Relaxed crystal structures

CuBe3AlO5 (P63mc), relaxed in r2SCAN+U:
{"group": "P6_3mc", "cell": {"a": 2.752, "c": 24.417}, "sites": [["Al", "2b", "1/3", "2/3", 0], ["O", "2b", "1/3", "2/3", 0.5407], ["Be", "2b", "1/3", "2/3", 0.6076], ["O", "2b", "1/3", "2/3", 0.129], ["Be", "2b", "1/3", "2/3", 0.1964], ["O", "2b", "1/3", "2/3", 0.7169], ["Cu", "2b", "1/3", "2/3", 0.7944], ["O", "2b", "1/3", "2/3", 0.8718], ["Be", "2a", 0, 0, 0.3922], ["O", "2a", 0, 0, 0.4592]]}

CuBe3CoO5 (P63mc), relaxed in r2SCAN+U:
{"group": "P6_3mc", "cell": {"a": 2.749, "c": 24.453}, "sites": [["Co", "2b", "1/3", "2/3", 0], ["O", "2b", "1/3", "2/3", 0.5413], ["Be", "2b", "1/3", "2/3", 0.6077], ["O", "2a", 0, 0, 0.1293], ["Be", "2a", 0, 0, 0.1967], ["O", "2b", "1/3", "2/3", 0.2172], ["Cu", "2b", "1/3", "2/3", 0.2945], ["O", "2b", "1/3", "2/3", 0.3719], ["Be", "2a", 0, 0, 0.392], ["O", "2a", 0, 0, 0.4586]]}

CuBe3AlO5 (P63mc), relaxed in PBEsol:
{"group": "P6_3mc", "cell": {"a": 2.753, "c": 24.371}, "sites": [["Al", "2b", "1/3", "2/3", 0], ["O", "2b", "1/3", "2/3", 0.5412], ["Be", "2b", "1/3", "2/3", 0.6081], ["O", "2a", 0, 0, 0.1298], ["Be", "2a", 0, 0, 0.1975], ["O", "2b", "1/3", "2/3", 0.2179], ["Cu", "2b", "1/3", "2/3", 0.2947], ["O", "2b", "1/3", "2/3", 0.3715], ["Be", "2a", 0, 0, 0.3916], ["O", "2a", 0, 0, 0.4589]]}

CuBe3AlO5 (R-3m), relaxed in r2SCAN+U:
{"group": "R-3m", "cell": {"a": 2.752, "c": 73.252}, "sites": [["Al", "3a", 0, 0, 0], ["Al", "3b", 0, 0, 0.5], ["Cu", "6c", 0, 0, 0.0685], ["Be", "6c", 0, 0, 0.3693], ["Be", "6c", 0, 0, 0.4345], ["Be", "6c", 0, 0, 0.1308], ["O", "6c", 0, 0, 0.3469], ["O", "6c", 0, 0, 0.0427], ["O", "6c", 0, 0, 0.0944], ["O", "6c", 0, 0, 0.457], ["O", "6c", 0, 0, 0.1531]]}
